Relaxed structures: In0.375Ga0.625N/In0.125Al0.875N on Mg0.125Zn0.875O(0001)

Each layer is strained to the substrate's lattice, and an alloy is one quasirandom cell.

A superlattice of the two layers (Al20Ga16In12N48), relaxed in r2SCAN:
96
Lattice="6.458 0 0 -3.229 5.5928 0 0 0 31.4357" pbc="T T T"
N 1.751 0.853 0.669
N 4.731 0.852 0.681
N 3.237 3.716 0.706
N 0.012 3.824 0.966
In 0.016 1.781 1.408
Ga 3.237 1.846 1.402
Ga -1.638 4.677 1.432
Ga 1.658 4.674 1.447
N 3.234 1.858 3.415
N -1.718 4.739 3.373
N 1.742 4.731 3.401
N 0.022 1.745 3.524
Ga 1.626 0.921 4.131
Ga 4.855 0.941 4.104
Ga 3.256 3.729 4.063
In 0.001 3.754 4.063
N 3.335 3.682 6.024
N 1.619 0.92 6.125
N 4.854 1.025 6.061
N -0.078 3.682 6.18
Ga 3.246 1.872 6.701
Ga -0.005 1.872 6.768
Ga -1.608 4.642 6.776
In 1.644 4.656 6.825
N 3.229 1.883 8.623
N -1.54 4.604 8.738
N -0.007 1.974 8.753
N 1.533 4.606 8.938
In 1.628 0.936 9.532
Ga -0.027 3.734 9.521
In 4.821 0.969 9.593
In 3.256 3.702 9.628
N -0.03 3.836 11.558
N 1.703 0.894 11.692
N 4.729 0.903 11.731
N 3.218 3.718 11.781
Ga -1.622 4.672 12.33
Ga 1.585 4.667 12.309
In -0.005 1.888 12.396
Ga 3.21 1.863 12.406
N -1.719 4.715 14.291
N 1.691 4.709 14.279
N 3.214 1.875 14.375
N -0.01 1.769 14.535
Ga 1.635 0.909 15.032
Ga 4.799 0.907 15.022
Ga 3.214 3.743 15.004
In -0.013 3.79 15.091
N 1.756 0.841 16.982
N 4.684 0.84 16.976
N 3.22 3.723 17.028
N -0.009 3.876 17.223
In -0.011 1.801 17.63
Al 3.221 1.846 17.638
Al -1.649 4.681 17.665
Al 1.631 4.681 17.664
N -1.767 4.757 19.545
N 1.756 4.757 19.544
N 3.224 1.867 19.588
N -0.006 1.721 19.752
Al 1.609 0.925 20.24
Al 4.839 0.925 20.241
Al 3.224 3.749 20.188
In -0.006 3.773 20.199
N 1.624 0.921 22.144
N 4.828 0.921 22.145
N 3.226 3.729 22.101
N -0.003 3.731 22.332
Al -0.002 1.845 22.744
Al 3.226 1.869 22.701
Al -1.634 4.661 22.748
Al 1.629 4.661 22.748
N 0 1.852 24.648
N 3.228 1.878 24.583
N -1.638 4.663 24.623
N 1.637 4.662 24.622
Al 1.639 0.926 25.169
Al 4.818 0.926 25.168
Al 3.229 3.723 25.198
Al 0 3.754 25.158
N 1.753 0.87 27.035
N 4.709 0.87 27.034
N 3.231 3.72 27.09
N 0.002 3.88 27.054
In 0.001 1.855 27.686
Al 3.232 1.858 27.683
Al -1.62 4.679 27.65
Al 1.625 4.68 27.651
N -1.739 4.736 29.541
N 1.752 4.737 29.541
N 3.236 1.872 29.606
N 0.006 1.725 29.813
Al 1.649 0.909 30.228
Al 4.824 0.909 30.235
Al 3.235 3.742 30.196
In 0.008 3.789 30.282

A superlattice of the two layers (Al21Ga16In11N48), relaxed in r2SCAN:
96
Lattice="6.458 0 0 -3.229 5.5928 0 0 0 31.4357" pbc="T T T"
N 0.018 1.724 0.662
N 3.232 1.855 0.711
N -1.714 4.725 0.68
N 1.736 4.715 0.706
In 0 3.709 1.341
Ga 1.61 0.92 1.393
Ga 4.866 0.937 1.365
Ga 3.255 3.723 1.371
N 4.866 1.031 3.33
N 3.334 3.681 3.324
N 1.611 0.924 3.399
N -0.076 3.674 3.462
Ga 3.248 1.869 3.982
Ga -0.003 1.871 4.07
Ga -1.607 4.641 4.056
In 1.641 4.662 4.107
N 3.238 1.879 5.912
N -1.538 4.598 6.025
N -0.007 1.97 6.054
N 1.541 4.601 6.225
In 1.636 0.931 6.821
Ga -0.021 3.735 6.815
In 4.822 0.959 6.896
In 3.26 3.697 6.933
N -0.022 3.84 8.858
N 1.713 0.887 8.979
N 4.733 0.895 9.037
N 3.223 3.715 9.101
Ga -1.609 4.675 9.642
Ga 1.587 4.665 9.639
Ga 3.213 1.849 9.716
In 0.006 1.886 9.673
N -1.7 4.721 11.61
N 1.682 4.706 11.631
N 3.21 1.853 11.691
N 0.003 1.76 11.791
Ga 4.826 0.931 12.335
Ga 3.235 3.728 12.282
Ga 1.616 0.915 12.374
In -0.024 3.746 12.428
N 4.821 1.035 14.294
N 3.328 3.662 14.259
N 1.624 0.922 14.366
N -0.095 3.674 14.557
Ga -0.016 1.812 15.027
Ga 3.234 1.868 15.021
Ga -1.662 4.667 15.045
In 1.671 4.679 15.061
N -0.018 1.685 16.993
N -1.778 4.734 17.002
N 3.221 1.863 17.054
N 1.734 4.731 17.18
Al 1.589 0.92 17.639
In -0.042 3.7 17.638
Al 4.844 0.933 17.685
Al 3.228 3.729 17.684
N 1.608 0.933 19.563
N 4.847 0.951 19.593
N 3.243 3.724 19.582
N -0.005 3.725 19.776
Al 0.001 1.854 20.224
Al 3.227 1.871 20.153
Al -1.63 4.668 20.2
Al 1.633 4.668 20.176
N 3.226 1.876 22.038
N 0.004 1.856 22.122
N -1.634 4.672 22.078
N 1.636 4.668 22.063
Al 1.644 0.928 22.639
Al 4.816 0.926 22.627
Al 0.003 3.764 22.618
Al 3.228 3.728 22.651
N 1.758 0.872 24.505
N 4.706 0.871 24.496
N 0.004 3.887 24.519
N 3.232 3.723 24.555
In 0.001 1.856 25.136
Al -1.618 4.685 25.123
Al 1.626 4.686 25.122
Al 3.234 1.857 25.161
N -1.737 4.745 27.02
N 1.75 4.747 27.019
N 3.236 1.867 27.095
N 0.005 1.725 27.256
Al 1.63 0.921 27.721
Al 4.842 0.92 27.729
Al 3.235 3.747 27.672
In 0.007 3.775 27.74
N 1.646 0.915 29.624
N 4.831 0.914 29.636
N 3.237 3.722 29.602
N 0.011 3.728 29.873
Al 0.014 1.811 30.219
Al 3.235 1.856 30.223
Al -1.637 4.676 30.251
Al 1.658 4.671 30.266
